Relaxed structures: Fm-3m ScS(100) on I4/mcm Ba3SiO5(001)

4 cells of ScS(100) on 1 of Ba3SiO5(001), with [01-1] along [100]; the film is strained by −1.5% and −1.5% in the plane and +0.6% along its normal. The learned potential PET-MAD placed the film on the substrate, for up to three pairs of terminations. DFT then relaxed up to 6 Å on each side of the interface, with the rest of the substrate held and the rest of the film rigid, and the same atoms of each slab alone.

The interface (24 Ba, 40 O, 20 S, 20 Sc and 8 Si atoms), relaxed in r2SCAN+rVV10:
112
Lattice="7.2517 0 0 0 7.2517 0 0 0 50.4" pbc="T T F"
O 7.238 7.24 7.24
Ba 6.087 1.927 7.304
Ba 1.157 5.317 7.3
O 0.989 2.771 8.916
O 6.267 4.454 8.9
O 4.512 1.065 9.008
O 2.743 6.19 8.994
Si 0.001 3.621 9.902
Si 3.626 7.249 9.879
Ba 0.002 0.002 10.025
Ba 3.626 3.628 9.973
O 2.65 0.859 10.912
O 6.375 2.658 10.912
O 0.876 4.599 10.9
O 4.601 6.378 10.905
O 0 0 12.714
Ba 4.944 1.318 12.714
Ba 1.318 2.308 12.714
O 3.626 3.626 12.714
Ba 5.934 4.944 12.714
Ba 2.308 5.934 12.714
O 2.697 0.929 14.54
O 6.323 2.697 14.54
O 0.929 4.555 14.54
O 4.555 6.323 14.54
Ba 0 0 15.524
Si 3.626 0 15.524
Si 0 3.626 15.524
Ba 3.626 3.626 15.524
O 4.555 0.929 16.508
O 0.929 2.697 16.508
O 6.323 4.555 16.508
O 2.697 6.323 16.508
O 0 0 18.334
Ba 2.308 1.318 18.334
Ba 5.934 2.308 18.334
O 3.626 3.626 18.334
Ba 1.318 4.944 18.334
Ba 4.944 5.934 18.334
O 4.555 0.929 20.161
O 0.929 2.697 20.161
O 6.323 4.555 20.161
O 2.697 6.323 20.161
Ba 0 0 21.144
Si 3.626 0 21.144
Si 0 3.626 21.144
Ba 3.626 3.626 21.144
O 2.697 0.929 22.128
O 6.323 2.697 22.128
O 0.929 4.555 22.128
O 4.555 6.323 22.128
Ba 4.942 1.302 23.955
Ba 1.295 2.321 23.97
O 3.628 3.625 24.013
Ba 5.959 4.932 23.971
Ba 2.312 5.95 23.954
O 0 0.001 24.07
O 2.756 0.97 25.767
O 6.307 2.734 25.756
O 0.954 4.52 25.756
O 4.494 6.278 25.769
Ba 3.629 3.626 26.581
Ba 0.003 0.003 26.705
Si 3.627 0 26.774
Si 0.004 3.628 26.787
O 6.304 4.639 27.649
O 0.956 2.618 27.651
O 4.601 0.867 27.765
O 2.656 6.393 27.774
Ba 2.457 1.629 29.374
Ba 4.807 5.627 29.373
O 3.643 3.622 30.305
Sc 3.649 3.622 32.202
S 5.482 1.78 32.437
S 1.82 5.469 32.438
S 1.821 1.79 32.478
S 5.479 5.457 32.473
Sc 0.024 3.625 32.814
Sc 0.024 7.249 32.872
Sc 3.651 7.25 32.881
S 3.651 3.624 35.1
Sc 1.817 1.79 35.163
Sc 5.484 1.788 35.154
Sc 1.818 5.46 35.154
Sc 5.485 5.458 35.161
S 0.025 3.624 35.251
S 0.025 7.25 35.287
S 3.651 7.25 35.282
S 1.838 1.812 37.797
S 5.464 1.812 37.797
Sc 0.025 3.625 37.797
Sc 3.651 3.625 37.797
S 1.838 5.438 37.797
S 5.464 5.438 37.797
Sc 0.025 7.25 37.797
Sc 3.651 7.25 37.797
S 0.024 3.62 40.345
S 3.65 3.62 40.345
S 0.024 7.246 40.345
S 3.65 7.246 40.345
Sc 1.839 1.808 40.436
Sc 5.465 1.808 40.436
Sc 1.839 5.434 40.436
Sc 5.465 5.434 40.436
Sc 0.025 3.619 42.811
Sc 3.651 3.619 42.811
Sc 0.025 7.245 42.811
Sc 3.651 7.245 42.811
S 1.837 1.806 43.142
S 5.463 1.806 43.142
S 1.837 5.432 43.142
S 5.463 5.432 43.142

The strained slab of Fm-3m ScS(100) alone (20 S and 20 Sc atoms), relaxed in r2SCAN+rVV10:
40
Lattice="7.2517 0 0 0 7.2517 0 0 0 24" pbc="T T F"
S 1.843 1.812 6.645
S 5.468 1.812 6.645
S 1.843 5.438 6.645
S 5.468 5.438 6.646
Sc 0.03 3.625 7.021
Sc 3.655 3.625 7.021
Sc 0.029 7.251 7.021
Sc 3.655 7.251 7.021
Sc 1.843 1.813 9.355
Sc 5.469 1.813 9.356
Sc 1.843 5.439 9.355
Sc 5.469 5.439 9.356
S 0.03 0 9.461
S 3.656 0 9.46
S 0.03 3.626 9.461
S 3.656 3.626 9.461
Sc 0.03 0.003 12.005
Sc 3.656 0.003 12.005
S 1.843 1.815 12.005
S 5.469 1.815 12.005
Sc 0.03 3.628 12.005
Sc 3.656 3.628 12.005
S 1.843 5.441 12.005
S 5.469 5.441 12.005
Sc 1.844 1.812 14.645
Sc 5.47 1.812 14.645
S 0.029 3.624 14.554
S 3.655 3.624 14.554
Sc 1.844 5.437 14.645
Sc 5.47 5.437 14.645
S 0.029 7.25 14.554
S 3.655 7.25 14.554
Sc 0.03 3.623 17.02
Sc 3.656 3.623 17.02
Sc 0.03 7.249 17.02
Sc 3.656 7.249 17.02
S 1.842 1.81 17.351
S 5.468 1.81 17.351
S 1.842 5.436 17.351
S 5.468 5.436 17.351
